Relaxed structures from a DFT study of interstitial N in a stack of monoclinic HfO2(010) between Mo(110) electrodes with 5.6 more O per nm²

They can include metastable forms and reference structures, such as a clean host or a free molecule. Learned potentials proposed many of the starting structures, and made any amorphous part.

A periodic cell (Hf56Mo75NO124), relaxed in r2SCAN:
256
Lattice="10.59 0 0 -1.6816 10.0883 0 -0.1836 -0.7258 30.254" pbc="T T T"
Mo 5.009 2.476 0.037
Mo 8.164 8.346 0.036
Mo 7.594 0.486 0.086
Mo 7.668 3.086 0.074
Mo -0.174 3.836 0.098
Mo -0.03 6.45 0.055
Mo 0.243 9.104 0.093
Mo 0.807 0.029 2.134
Mo 3.521 0.709 2.148
Mo 6.215 1.385 2.127
Mo 3.794 3.433 2.115
Mo 4.037 6.12 2.102
Mo 4.271 8.779 2.099
Mo 7.025 9.486 2.132
Mo 9.003 2.081 2.211
Mo 1.068 2.706 2.15
Mo 6.487 4.102 2.221
Mo 9.178 4.763 2.225
Mo 1.335 5.442 2.192
Mo 6.713 6.775 2.178
Mo -1.139 7.412 2.202
Mo 1.57 8.095 2.194
Mo 7.472 0.394 4.339
Mo 2.304 1.729 4.328
Mo 4.993 2.402 4.332
Mo 3.084 9.804 4.345
Mo 10.168 1.059 4.375
Mo 7.713 3.085 4.368
Mo -0.145 3.754 4.395
Mo 2.564 4.458 4.358
Mo 5.257 5.113 4.378
Mo 7.982 5.774 4.411
Mo 0.099 6.434 4.398
Mo 2.818 7.131 4.37
Mo 5.532 7.793 4.371
Mo 8.24 8.453 4.415
Mo 0.359 9.119 4.396
Mo 6.267 1.382 6.504
Mo 1.112 2.784 6.513
Mo 6.475 4.082 6.487
Mo 4.341 8.804 6.545
Mo 0.841 0.022 6.617
Mo 3.568 0.725 6.551
Mo 8.959 2.032 6.554
Mo 3.796 3.434 6.559
Mo 9.244 4.762 6.599
Mo 1.366 5.464 6.633
Mo 4.046 6.118 6.647
Mo 1.607 8.119 6.595
Mo 7.035 9.435 6.609
Mo 6.765 6.788 6.666
Mo -1.127 7.435 6.66
Mo 10.27 1.21 8.612
Mo 5.152 2.536 8.63
Mo 3.084 9.859 8.644
Mo 2.321 1.765 8.699
Mo 7.717 3.047 8.68
Mo -0.126 3.703 8.693
Mo 7.917 5.623 8.683
Mo 7.369 0.393 8.786
Mo 2.517 4.3 8.849
Mo 5.254 5.068 8.827
Mo 2.92 7.251 8.832
Mo 0.334 9.185 8.754
Mo 0.189 6.483 8.9
Mo 5.499 7.886 8.854
Mo 8.365 8.396 9.106
O 9.208 0.087 9.856
O 3.271 0.285 10.013
N 9.077 6.667 10.001
O 3.601 5.494 10.092
O 0.826 4.832 10.197
O -0.2 2.386 10.528
O -0.812 9.158 10.503
O 2.422 2.761 10.567
O 6.458 5.258 10.636
O 1.378 7.396 10.597
O 4.088 7.918 10.578
O 6.755 7.911 10.567
O 5.069 2.568 10.702
O 7.798 2.955 10.691
O 6.993 0.392 10.918
Hf 8.813 1.393 11.508
Hf 7.819 6.445 11.649
Hf 3.648 1.525 11.657
Hf 2.851 6.505 11.718
Hf 0.925 3.51 11.886
Hf 6.315 3.585 11.974
Hf 5.408 8.794 11.987
Hf 0.218 8.58 12.054
O 2.625 4.7 12.59
O 1.863 9.745 12.604
O 8.849 -0.299 12.689
O 7.959 4.756 12.736
O -1.253 7.351 12.946
O -0.442 2.272 13.041
O 2.221 2.243 13.082
O 4.048 7.396 13.104
O 4.863 2.32 13.168
O 7.517 2.266 13.159
O 1.455 7.266 13.215
O 6.668 7.364 13.166
O 0.051 4.74 13.354
O 5.305 4.814 13.378
O 0.97 -0.31 13.468
O 6.198 -0.274 13.546
Hf 3.623 3.741 14.134
Hf 8.946 3.661 14.126
Hf 8.121 8.75 14.127
Hf 2.81 8.77 14.204
Hf 0.94 1.411 14.585
Hf 6.237 1.45 14.633
Hf 0.1 6.401 14.585
Hf 5.405 6.475 14.604
O 9.802 0.374 15.249
O 3.648 5.448 15.236
O 8.972 5.396 15.249
O 4.471 0.405 15.271
O 2.367 2.823 15.601
O 7.673 2.824 15.645
O 6.847 7.873 15.64
O -0.271 2.82 15.695
O 5.006 2.859 15.734
O -1.093 7.839 15.667
O 1.542 7.876 15.668
O 4.185 7.874 15.721
O 1.842 0.392 16.099
O 7.148 0.39 16.118
O 1.032 5.407 16.059
O 6.319 5.419 16.068
Hf 8.9 1.434 16.746
Hf 8.066 6.477 16.729
Hf 3.588 1.457 16.759
Hf 2.761 6.488 16.757
Hf 1.02 3.677 17.169
Hf 6.318 3.689 17.182
Hf 0.183 8.726 17.161
Hf 5.49 8.732 17.181
O 3.606 -0.3 17.841
O 8.915 -0.307 17.836
O 2.77 4.732 17.822
O 8.064 4.741 17.83
O -0.398 2.297 18.21
O 4.894 2.296 18.23
O -1.236 7.348 18.194
O 4.054 7.344 18.223
O 2.241 2.307 18.29
O 7.545 2.3 18.291
O 1.409 7.339 18.293
O 6.708 7.337 18.289
O 0.977 -0.313 18.68
O 6.269 -0.316 18.687
O 0.128 4.74 18.657
O 5.418 4.744 18.672
Hf 3.68 3.703 19.331
Hf 8.975 3.698 19.319
Hf 2.835 8.742 19.326
Hf 8.14 8.733 19.322
Hf 0.971 1.42 19.763
Hf 6.272 1.429 19.765
Hf 0.134 6.47 19.765
Hf 5.422 6.484 19.763
O 4.531 0.38 20.433
O 9.826 0.382 20.42
O 3.68 5.436 20.418
O 8.976 5.439 20.404
O 2.409 2.815 20.803
O 7.7 2.827 20.788
O 1.563 7.873 20.799
O 6.854 7.88 20.794
O -0.243 2.827 20.867
O 5.051 2.825 20.875
O -1.083 7.867 20.875
O 4.207 7.865 20.9
O 1.048 5.424 21.249
O 6.335 5.438 21.245
O 1.888 0.385 21.265
O 7.186 0.386 21.258
Hf 3.629 1.429 21.918
Hf 8.927 1.444 21.911
Hf 2.783 6.488 21.929
Hf 8.074 6.493 21.905
Hf 1.057 3.669 22.337
Hf 6.343 3.696 22.326
Hf 0.215 8.728 22.346
Hf 5.494 8.736 22.354
O 3.628 -0.295 23.048
O 8.925 -0.288 23.026
O 2.796 4.738 23
O 8.088 4.748 22.97
O -0.358 2.281 23.379
O 4.918 2.294 23.377
O 7.568 2.305 23.421
O 1.425 7.342 23.432
O 6.715 7.345 23.438
O -1.219 7.359 23.385
O 4.062 7.355 23.434
O 2.279 2.296 23.481
O 6.255 -0.292 23.824
O 0.158 4.737 23.808
O 5.44 4.737 23.829
O 1.023 -0.301 23.858
Hf 3.697 3.69 24.483
Hf 9 3.706 24.454
Hf 2.871 8.775 24.534
Hf 8.183 8.764 24.473
Hf 6.273 1.458 24.912
Hf 0.166 6.445 24.908
Hf 5.457 6.458 24.938
Hf 1.033 1.408 24.993
O 3.732 5.374 25.629
O 9.009 5.437 25.562
O 9.96 0.325 25.693
O 4.617 0.37 25.736
O 7.686 2.881 25.886
O 1.605 7.81 25.914
O 6.939 7.873 25.907
O -0.263 2.825 25.981
O 5.083 2.837 26.007
O 2.384 2.886 25.993
O -1.015 7.862 26.08
O 4.26 7.787 26.179
O 7.307 0.345 26.254
O 1.032 5.421 26.436
O 6.404 5.484 26.416
O 2.096 0.372 26.466
Hf 8.89 1.526 27.033
Hf 2.794 6.377 27.121
Hf 8.171 6.51 27.119
Hf 3.696 1.676 27.151
Hf 0.311 8.662 27.417
Hf 5.699 8.768 27.364
Hf 6.431 3.748 27.511
Hf 0.888 3.621 27.576
O 8.103 4.833 28.209
O 7.402 2.186 28.31
O 8.719 -0.089 28.381
O 1.978 7.81 28.439
O -0.433 2.223 28.478
O 2.187 2.345 28.508
O 4.742 3.057 28.498
O 2.171 4.941 28.523
O 6.823 7.392 28.479
O -0.874 7.216 28.642
O 3.97 0.478 28.824
O 4.241 6.071 28.811
O 1.133 -0.272 28.925
O 4.519 8.788 29.02
Mo 9.949 0.384 30.063
Mo 2.15 1.01 30.198
Mo 2.213 3.661 30.215
Mo 5.047 4.464 30.155
Mo 7.713 4.908 30.246
Mo 2.527 6.341 30.158
Mo 5.424 7.066 30.159
Mo 2.701 8.996 30.174

A periodic cell (Hf56Mo75NO124), relaxed in r2SCAN:
256
Lattice="10.59 0 0 -1.6816 10.0883 0 -0.1836 -0.7258 30.254" pbc="T T T"
Mo 4.983 2.486 0.047
Mo 7.868 5.634 0.002
Mo 7.569 0.49 0.102
Mo 7.645 3.091 0.084
Mo -0.201 3.829 0.118
Mo -0.058 6.452 0.074
Mo 8.131 8.345 0.051
Mo 0.214 9.104 0.107
Mo 0.784 0.041 2.15
Mo 6.185 1.386 2.143
Mo 3.758 3.434 2.13
Mo 4.002 6.121 2.125
Mo 4.233 8.788 2.111
Mo 7 9.496 2.144
Mo 3.49 0.718 2.169
Mo 8.972 2.091 2.234
Mo 1.033 2.717 2.172
Mo 6.458 4.106 2.238
Mo 9.145 4.774 2.244
Mo 1.309 5.446 2.215
Mo 6.675 6.785 2.198
Mo -1.166 7.42 2.222
Mo 1.536 8.099 2.206
Mo 7.431 0.409 4.373
Mo 10.127 1.075 4.399
Mo 2.257 1.744 4.372
Mo 4.956 2.413 4.362
Mo 7.676 3.101 4.379
Mo -0.181 3.772 4.428
Mo 2.52 4.459 4.391
Mo 5.205 5.107 4.38
Mo 7.939 5.78 4.419
Mo 0.065 6.448 4.437
Mo 2.78 7.141 4.405
Mo 5.492 7.796 4.385
Mo 8.217 8.477 4.415
Mo 0.318 9.137 4.418
Mo 3.036 9.806 4.365
Mo 6.223 1.391 6.507
Mo 6.426 4.085 6.542
Mo 0.787 0.04 6.643
Mo 3.514 0.747 6.582
Mo 8.931 2.077 6.598
Mo 1.085 2.792 6.582
Mo 3.762 3.43 6.589
Mo 9.172 4.787 6.62
Mo 6.681 6.787 6.58
Mo 1.534 8.129 6.645
Mo 4.272 8.83 6.603
Mo 6.969 9.453 6.618
Mo 1.294 5.452 6.714
Mo 3.985 6.123 6.657
Mo -1.182 7.441 6.669
Mo 3.107 9.857 8.625
Mo 10.21 1.281 8.668
Mo 5.033 2.405 8.705
Mo 7.593 2.954 8.7
Mo 7.878 5.689 8.69
Mo 0.245 9.19 8.736
Mo 7.439 0.437 8.837
Mo 2.294 1.735 8.768
Mo 5.263 5.086 8.841
Mo 5.487 7.759 8.844
Mo -0.251 3.905 8.911
Mo 2.533 4.312 8.868
Mo 2.792 7.288 8.863
Mo 8.053 8.439 8.896
Mo 0.06 6.556 9.062
O 9.306 0.085 9.968
N 9.27 5.445 10.092
O 3.653 5.474 10.111
O 1.056 4.864 10.268
O -0.938 8.173 10.255
O -0.209 2.441 10.538
O 2.456 2.836 10.54
O 4.098 7.956 10.504
O 2.209 0.221 10.601
O 6.479 5.261 10.622
O 1.46 7.382 10.582
O 6.819 7.85 10.557
O 5.043 2.704 10.705
O 7.772 2.948 10.698
O 7.021 0.366 10.921
Hf 3.655 1.472 11.55
Hf 8.034 6.397 11.545
Hf 8.812 1.419 11.552
Hf 2.876 6.459 11.723
Hf 0.976 3.509 11.919
Hf 0.285 8.694 11.923
Hf 6.324 3.624 11.991
Hf 5.473 8.74 11.974
O 2.046 9.722 12.547
O 2.633 4.704 12.65
O 7.197 9.781 12.681
O 7.947 4.796 12.768
O -1.199 7.362 12.892
O -0.418 2.274 13.05
O 2.26 2.222 13.052
O 4.891 2.286 13.14
O 6.727 7.324 13.134
O 4.094 7.368 13.062
O 7.547 2.281 13.158
O 1.459 7.338 13.157
O 0.065 4.754 13.336
O 1.011 -0.307 13.396
O 5.309 4.803 13.378
O 6.293 -0.318 13.562
Hf 3.667 3.695 14.127
Hf 8.971 3.684 14.126
Hf 8.158 8.709 14.083
Hf 2.863 8.762 14.174
Hf 0.143 6.434 14.542
Hf 0.968 1.39 14.561
Hf 6.266 1.43 14.604
Hf 5.456 6.464 14.58
O 9.843 0.349 15.224
O 4.504 0.389 15.25
O 3.697 5.422 15.237
O 9.022 5.406 15.247
O 2.392 2.801 15.587
O 7.704 2.816 15.637
O -1.053 7.842 15.64
O 1.584 7.861 15.642
O 6.888 7.863 15.624
O -0.241 2.807 15.681
O 5.036 2.837 15.725
O 4.231 7.851 15.701
O 1.066 5.401 16.023
O 6.365 5.403 16.047
O 1.878 0.371 16.073
O 7.175 0.387 16.116
Hf 3.617 1.441 16.741
Hf 8.934 1.415 16.717
Hf 2.797 6.468 16.725
Hf 8.099 6.47 16.712
Hf 1.043 3.676 17.145
Hf 0.215 8.713 17.144
Hf 6.348 3.676 17.168
Hf 5.518 8.722 17.163
O 3.634 -0.313 17.825
O 8.945 -0.319 17.821
O 2.788 4.722 17.812
O 8.087 4.735 17.823
O -0.375 2.288 18.198
O 4.916 2.284 18.222
O -1.21 7.341 18.18
O 4.078 7.334 18.21
O 2.264 2.296 18.275
O 7.57 2.29 18.284
O 1.433 7.329 18.283
O 6.732 7.329 18.281
O 0.147 4.731 18.643
O 1.002 -0.324 18.667
O 6.294 -0.33 18.681
O 5.437 4.734 18.659
Hf 3.698 3.692 19.315
Hf 8.994 3.685 19.304
Hf 2.857 8.727 19.311
Hf 8.161 8.724 19.309
Hf 0.989 1.413 19.744
Hf 0.153 6.461 19.749
Hf 5.439 6.475 19.747
Hf 6.289 1.419 19.75
O 4.545 0.368 20.424
O 9.841 0.373 20.41
O 3.695 5.426 20.41
O 8.994 5.429 20.396
O 2.424 2.806 20.795
O 7.715 2.818 20.783
O 1.579 7.864 20.794
O 6.87 7.871 20.788
O -0.227 2.816 20.862
O 5.066 2.813 20.869
O -1.066 7.856 20.868
O 4.223 7.852 20.895
O 1.062 5.415 21.243
O 6.348 5.429 21.239
O 1.898 0.378 21.26
O 7.198 0.378 21.256
Hf 3.642 1.419 21.904
Hf 8.939 1.434 21.899
Hf 2.796 6.478 21.918
Hf 8.087 6.482 21.893
Hf 1.066 3.661 22.33
Hf 6.352 3.688 22.319
Hf 0.225 8.72 22.338
Hf 5.504 8.728 22.348
O 3.636 -0.302 23.043
O 8.935 -0.297 23.022
O 2.803 4.73 22.998
O 8.096 4.74 22.968
O -0.352 2.274 23.378
O 4.923 2.287 23.375
O 7.575 2.297 23.422
O 1.432 7.335 23.433
O 4.067 7.347 23.433
O 6.721 7.337 23.439
O -1.214 7.352 23.384
O 2.285 2.288 23.482
O 6.261 -0.303 23.827
O 0.161 4.728 23.808
O 5.445 4.729 23.829
O 1.029 -0.312 23.861
Hf 3.7 3.682 24.479
Hf 9.001 3.698 24.451
Hf 2.871 8.767 24.53
Hf 8.183 8.755 24.47
Hf 6.273 1.451 24.908
Hf 0.165 6.439 24.902
Hf 5.455 6.453 24.934
Hf 1.031 1.401 24.986
O 3.729 5.365 25.633
O 9.007 5.429 25.567
O 9.956 0.319 25.692
O 4.611 0.364 25.737
O 7.684 2.875 25.89
O 1.601 7.806 25.92
O 6.933 7.871 25.912
O -0.265 2.816 25.985
O 5.081 2.828 26.011
O 2.381 2.88 25.998
O -1.02 7.854 26.086
O 4.255 7.778 26.186
O 7.3 0.341 26.264
O 1.03 5.413 26.435
O 6.4 5.479 26.42
O 2.09 0.366 26.475
Hf 8.885 1.519 27.036
Hf 2.787 6.372 27.12
Hf 8.161 6.504 27.12
Hf 3.688 1.67 27.15
Hf 0.301 8.655 27.422
Hf 5.688 8.763 27.371
Hf 6.424 3.741 27.512
Hf 0.883 3.615 27.575
O 8.089 4.832 28.222
O 7.396 2.184 28.321
O 8.711 -0.092 28.388
O -0.448 2.231 28.488
O 2.174 2.347 28.519
O 4.73 3.059 28.503
O 2.151 4.944 28.533
O 6.807 7.386 28.487
O 1.965 7.802 28.453
O -0.889 7.211 28.654
O 3.945 0.482 28.841
O 4.22 6.07 28.827
O 1.115 -0.276 28.929
O 4.502 8.793 29.031
Mo 9.932 0.384 30.071
Mo 2.138 1.003 30.201
Mo 2.187 3.666 30.231
Mo 5.018 4.465 30.165
Mo 2.498 6.345 30.163
Mo 5.4 7.072 30.173
Mo 2.675 8.997 30.188

A periodic cell (Hf56Mo75NO124), relaxed in r2SCAN:
256
Lattice="10.59 0 0 -1.6816 10.0883 0 -0.1836 -0.7258 30.254" pbc="T T T"
Mo 4.93 2.477 0.041
Mo 7.8 5.632 -0.002
Mo 7.511 0.486 0.098
Mo 7.58 3.072 0.081
Mo -0.257 3.824 0.113
Mo -0.124 6.45 0.069
Mo 8.064 8.338 0.061
Mo 0.141 9.109 0.107
Mo 6.113 1.379 2.144
Mo 3.69 3.435 2.124
Mo 3.931 6.115 2.111
Mo 4.166 8.777 2.106
Mo 0.701 0.032 2.156
Mo 3.42 0.715 2.153
Mo 8.889 2.087 2.237
Mo 0.959 2.707 2.16
Mo 6.382 4.102 2.24
Mo 9.066 4.766 2.236
Mo 1.227 5.438 2.213
Mo 6.601 6.779 2.214
Mo -1.251 7.407 2.214
Mo 1.464 8.091 2.192
Mo 6.923 9.489 2.15
Mo 2.953 9.799 4.35
Mo 7.341 0.392 4.374
Mo 10.044 1.059 4.388
Mo 2.173 1.745 4.356
Mo 4.889 2.411 4.351
Mo 7.598 3.088 4.386
Mo -0.275 3.755 4.42
Mo 2.45 4.443 4.372
Mo 5.135 5.108 4.414
Mo 7.856 5.776 4.436
Mo -0.027 6.429 4.411
Mo 2.719 7.125 4.378
Mo 5.418 7.791 4.387
Mo 8.115 8.461 4.449
Mo 0.231 9.125 4.393
Mo 3.409 0.759 6.533
Mo 6.108 1.388 6.509
Mo 1.422 8.088 6.542
Mo 0.695 0.041 6.631
Mo 8.83 2.056 6.596
Mo 0.961 2.745 6.551
Mo 3.643 3.443 6.62
Mo 6.334 4.09 6.557
Mo 9.116 4.768 6.605
Mo 1.211 5.444 6.614
Mo 4.176 8.78 6.594
Mo 3.929 6.109 6.676
Mo 6.618 6.787 6.702
Mo -1.276 7.432 6.691
Mo 6.904 9.496 6.657
Mo 2.836 9.705 8.551
Mo 4.962 2.439 8.68
Mo 7.613 2.995 8.689
Mo 7.764 5.556 8.735
Mo 0.245 9.156 8.679
Mo 10.112 1.228 8.782
Mo 2.145 1.709 8.78
Mo -0.229 3.885 8.832
Mo 2.353 4.304 8.804
Mo 2.649 7.149 8.844
Mo 7.121 0.379 8.905
Mo 0.1 6.52 8.922
Mo 5.523 7.904 8.893
Mo 5.243 4.954 8.989
Mo 7.979 8.659 8.983
N 5.211 0.82 9.915
O 3.461 5.496 10.023
O 9.411 5.422 10.156
O -0.87 8.05 10.16
O 10.022 0.074 10.397
O 2.326 0.243 10.501
O -0.249 2.675 10.55
O 2.396 2.871 10.511
O 4.938 3.307 10.594
O 6.605 5.356 10.631
O 4.201 7.822 10.61
O 6.92 7.897 10.613
O 7.732 2.846 10.672
O 1.393 7.124 10.669
O 7.397 0.234 10.907
Hf 3.846 1.516 11.38
Hf 8.17 6.459 11.535
Hf 8.938 1.388 11.562
Hf 2.97 6.498 11.755
Hf 0.349 8.741 11.882
Hf 1.058 3.441 11.998
Hf 6.416 3.688 11.978
Hf 5.585 8.692 12.065
O 2.068 9.778 12.512
O 2.695 4.709 12.615
O 8.067 4.816 12.713
O 8.886 -0.269 12.863
O -1.105 7.394 12.881
O 4.996 2.311 13.004
O 2.335 2.239 13.085
O -0.312 2.255 13.079
O 6.833 7.291 13.142
O 7.632 2.333 13.174
O 1.536 7.402 13.162
O 4.168 7.39 13.153
O 0.142 4.773 13.319
O 1.081 -0.297 13.388
O 5.384 4.826 13.389
O 6.298 -0.265 13.503
Hf 3.746 3.691 14.1
Hf 9.046 3.7 14.124
Hf 8.249 8.721 14.121
Hf 2.899 8.815 14.149
Hf 0.223 6.459 14.536
Hf 1.062 1.39 14.586
Hf 6.348 1.454 14.58
Hf 5.513 6.474 14.607
O 4.57 0.429 15.237
O 3.752 5.418 15.232
O 9.078 5.429 15.224
O 9.966 0.34 15.293
O 2.471 2.815 15.597
O 7.782 2.836 15.648
O 1.648 7.877 15.643
O 6.951 7.871 15.634
O -0.168 2.824 15.675
O 5.116 2.854 15.674
O -0.974 7.84 15.654
O 4.288 7.87 15.721
O 1.123 5.415 16.017
O 1.971 0.369 16.077
O 7.251 0.391 16.076
O 6.422 5.411 16.065
Hf 9 1.427 16.717
Hf 3.684 1.452 16.739
Hf 2.858 6.484 16.716
Hf 8.16 6.473 16.717
Hf 1.103 3.693 17.147
Hf 6.407 3.682 17.165
Hf 0.278 8.719 17.157
Hf 5.569 8.739 17.167
O 3.691 -0.302 17.831
O 8.979 -0.299 17.84
O 2.84 4.737 17.813
O 8.142 4.739 17.821
O -0.322 2.3 18.198
O 4.971 2.302 18.203
O -1.164 7.349 18.188
O 4.126 7.342 18.218
O 2.316 2.306 18.277
O 7.62 2.296 18.288
O 1.483 7.335 18.285
O 6.78 7.338 18.28
O 0.192 4.741 18.642
O 1.043 -0.313 18.663
O 6.33 -0.314 18.67
O 5.487 4.739 18.66
Hf 3.742 3.702 19.315
Hf 9.039 3.688 19.309
Hf 2.901 8.73 19.316
Hf 8.2 8.732 19.312
Hf 1.029 1.423 19.742
Hf 6.329 1.428 19.749
Hf 0.19 6.468 19.75
Hf 5.478 6.482 19.743
O 4.583 0.375 20.425
O 9.881 0.379 20.416
O 3.731 5.431 20.412
O 9.029 5.432 20.399
O 2.456 2.813 20.795
O 7.748 2.824 20.786
O 1.609 7.869 20.795
O 6.901 7.877 20.788
O -0.194 2.82 20.86
O 5.099 2.817 20.862
O -1.035 7.86 20.87
O 4.254 7.857 20.895
O 7.229 0.38 21.25
O 1.09 5.419 21.243
O 6.376 5.433 21.24
O 1.929 0.38 21.257
Hf 3.667 1.419 21.9
Hf 8.965 1.434 21.898
Hf 2.82 6.479 21.915
Hf 8.111 6.484 21.89
Hf 1.087 3.666 22.333
Hf 6.372 3.693 22.32
Hf 0.244 8.725 22.34
Hf 5.524 8.732 22.35
O 3.65 -0.3 23.045
O 8.949 -0.294 23.026
O 2.817 4.734 23
O 8.109 4.744 22.97
O -0.338 2.275 23.377
O 4.936 2.29 23.37
O 7.588 2.297 23.422
O 1.445 7.335 23.433
O 4.08 7.347 23.433
O 6.734 7.338 23.44
O -1.202 7.352 23.386
O 2.298 2.288 23.482
O 6.267 -0.303 23.822
O 0.166 4.73 23.803
O 5.452 4.729 23.826
O 1.035 -0.313 23.859
Hf 3.706 3.679 24.479
Hf 9.008 3.695 24.451
Hf 2.875 8.761 24.533
Hf 8.189 8.75 24.475
Hf 6.273 1.449 24.902
Hf 0.166 6.442 24.9
Hf 5.458 6.452 24.929
Hf 1.031 1.398 24.981
O 3.734 5.359 25.637
O 9.01 5.423 25.575
O 9.954 0.316 25.695
O 4.608 0.362 25.733
O 7.678 2.873 25.89
O 1.593 7.804 25.921
O 6.927 7.87 25.915
O -0.272 2.807 25.975
O 5.074 2.821 26.008
O 2.373 2.877 25.996
O -1.025 7.851 26.088
O 4.246 7.773 26.181
O 7.291 0.333 26.259
O 1.031 5.403 26.422
O 6.397 5.472 26.413
O 2.084 0.361 26.475
Hf 8.868 1.513 27.03
Hf 3.673 1.662 27.145
Hf 2.775 6.361 27.118
Hf 8.151 6.499 27.12
Hf 0.291 8.653 27.432
Hf 5.669 8.755 27.371
Hf 6.402 3.736 27.507
Hf 0.864 3.608 27.563
O 8.063 4.828 28.234
O 7.367 2.179 28.317
O 8.677 -0.092 28.396
O 1.953 7.79 28.444
O -0.489 2.255 28.476
O 2.143 2.338 28.513
O 4.698 3.057 28.497
O 2.109 4.941 28.538
O 6.777 7.374 28.482
O -0.91 7.196 28.647
O 3.911 0.47 28.831
O 4.181 6.056 28.83
O 1.053 -0.278 28.917
O 4.465 8.779 29.026
Mo 9.888 0.358 30.079
Mo 2.06 1.008 30.202
Mo 2.128 3.656 30.226
Mo 4.98 4.454 30.159
Mo 2.429 6.339 30.167
Mo 5.346 7.065 30.174
Mo 2.619 8.991 30.181
